Relaxed structures: P4/nmm SmSF(001) on F-43m GaAs(110)

3 cells of SmSF(001) on 2 of GaAs(110), with [100] along [1-10]; the film is strained by +3.3% and −2.6% in the plane and +0.0% along its normal. The learned potential PET-MAD placed the film on the substrate, for up to three pairs of terminations. DFT then relaxed up to 6 Å on each side of the interface, with the rest of the substrate held and the rest of the film rigid, and the same atoms of each slab alone.

The interface (24 As, 18 F, 24 Ga, 18 S and 18 Sm atoms), relaxed in r2SCAN+rVV10:
102
Lattice="3.9949 0 0 0 11.2994 0 0 0 56" pbc="T T F"
As 3.987 1.229 6.666
As 3.987 6.878 6.666
Ga 1.99 2.421 7.335
Ga 1.99 8.071 7.335
Ga 3.994 0.015 8.819
Ga 3.994 5.665 8.819
As 1.995 4.246 8.919
As 1.995 9.896 8.919
As 3.994 1.387 10.885
Ga 1.997 2.811 10.917
As 3.994 7.037 10.885
Ga 1.997 8.46 10.917
Ga 0 0 12.899
As 1.998 4.237 12.899
Ga 0 5.65 12.899
As 1.998 9.887 12.899
As 0 1.412 14.896
Ga 1.998 2.825 14.896
As 0 7.062 14.896
Ga 1.998 8.475 14.896
Ga 0 0 16.894
As 1.998 4.237 16.894
Ga 0 5.65 16.894
As 1.998 9.887 16.894
As 0 1.412 18.891
Ga 1.998 2.825 18.891
As 0 7.062 18.891
Ga 1.998 8.475 18.891
Ga 0 0 20.889
As 1.998 4.237 20.889
Ga 0 5.65 20.889
As 1.998 9.887 20.889
As 0 1.412 22.886
Ga 1.998 2.825 22.886
As 0 7.062 22.886
Ga 1.998 8.475 22.886
As 1.998 4.338 24.828
Ga 0 11.197 24.821
Ga 0 5.742 24.942
As 1.997 9.79 24.938
As 0 1.465 26.646
Ga 1.998 2.797 26.672
As 0 7.057 27.077
Ga 1.998 8.507 27.087
Ga 0 0.123 28.616
Ga 0 5.17 28.677
As 1.997 3.827 28.826
As 1.997 10.116 28.942
S 0 1.228 30.865
S 0 5.184 31.157
S 0 8.644 31.229
Sm 1.998 3.13 31.837
Sm 1.997 10.572 31.9
Sm 1.998 6.933 32.182
F 1.997 1.249 33.386
F 0 3.093 33.437
F 1.997 4.944 33.511
F 0 10.693 33.514
F 1.997 8.813 33.601
F 0 6.858 33.669
Sm 0 1.236 35.025
Sm 0.001 4.971 35.1
Sm 0 8.795 35.103
S 1.998 3.119 35.924
S 1.998 6.885 35.924
S 1.998 10.652 35.924
S 0 1.236 37.945
S 0 5.002 37.945
S 0 8.769 37.945
Sm 1.998 3.119 38.795
Sm 1.998 6.886 38.795
Sm 1.998 10.652 38.795
F 1.998 1.236 40.318
F 1.998 5.003 40.318
F 1.998 8.769 40.318
F 0 3.119 40.403
F 0 6.885 40.403
F 0 10.652 40.403
Sm 0 1.236 41.924
Sm 0 5.002 41.924
Sm 0 8.769 41.924
S 1.998 3.119 42.775
S 1.998 6.885 42.775
S 1.998 10.652 42.775
S 0 1.236 44.796
S 0 5.002 44.796
S 0 8.769 44.796
Sm 1.994 3.119 45.589
Sm 1.994 6.886 45.589
Sm 1.994 10.652 45.589
F 2.003 1.236 47.075
F 2.003 5.003 47.075
F 2.003 8.77 47.075
F 0.014 3.118 47.154
F 0.014 6.884 47.154
F 0.014 10.651 47.154
Sm 0.013 1.232 48.622
Sm 0.013 4.998 48.622
Sm 0.013 8.765 48.622
S 2.008 3.119 49.54
S 2.008 6.886 49.54
S 2.008 10.652 49.54

The strained slab of P4/nmm SmSF(001) alone (18 F, 18 S and 18 Sm atoms), relaxed in r2SCAN+rVV10:
54
Lattice="3.9949 0 0 0 11.2994 0 0 0 32" pbc="T T F"
S 3.991 1.236 6.684
S 3.991 5.002 6.684
S 3.991 8.768 6.684
Sm 1.994 3.119 7.621
Sm 1.994 6.886 7.62
Sm 1.993 10.652 7.621
F 1.994 1.236 9.146
F 1.994 5.002 9.146
F 1.994 8.769 9.146
F 3.991 3.119 9.197
F 3.991 6.885 9.198
F 3.991 10.652 9.197
Sm 3.991 1.236 10.723
Sm 3.991 5.002 10.723
Sm 3.991 8.768 10.723
S 1.994 3.119 11.568
S 1.994 6.885 11.568
S 1.994 10.652 11.568
S 3.991 1.236 13.589
S 3.991 5.003 13.589
S 3.991 8.769 13.589
Sm 1.994 3.119 14.439
Sm 1.994 6.886 14.439
Sm 1.994 10.652 14.439
F 1.994 1.236 15.962
F 3.992 3.119 16.047
F 1.994 5.003 15.962
F 3.992 6.886 16.047
F 1.994 8.769 15.962
F 3.992 10.652 16.047
Sm 3.991 1.236 17.568
Sm 3.991 5.002 17.568
Sm 3.991 8.769 17.568
S 1.994 3.119 18.419
S 1.994 6.885 18.419
S 1.994 10.652 18.419
S 3.991 1.236 20.44
S 3.991 5.003 20.44
S 3.991 8.769 20.44
Sm 1.991 3.119 21.233
Sm 1.991 6.886 21.233
Sm 1.991 10.652 21.233
F 1.999 1.237 22.72
F 1.999 5.003 22.72
F 1.999 8.77 22.72
F 0.01 3.118 22.798
F 0.01 6.885 22.798
F 0.01 10.651 22.798
Sm 0.009 1.232 24.266
Sm 0.009 4.999 24.266
Sm 0.009 8.765 24.266
S 2.004 3.119 25.184
S 2.004 6.886 25.184
S 2.004 10.652 25.184
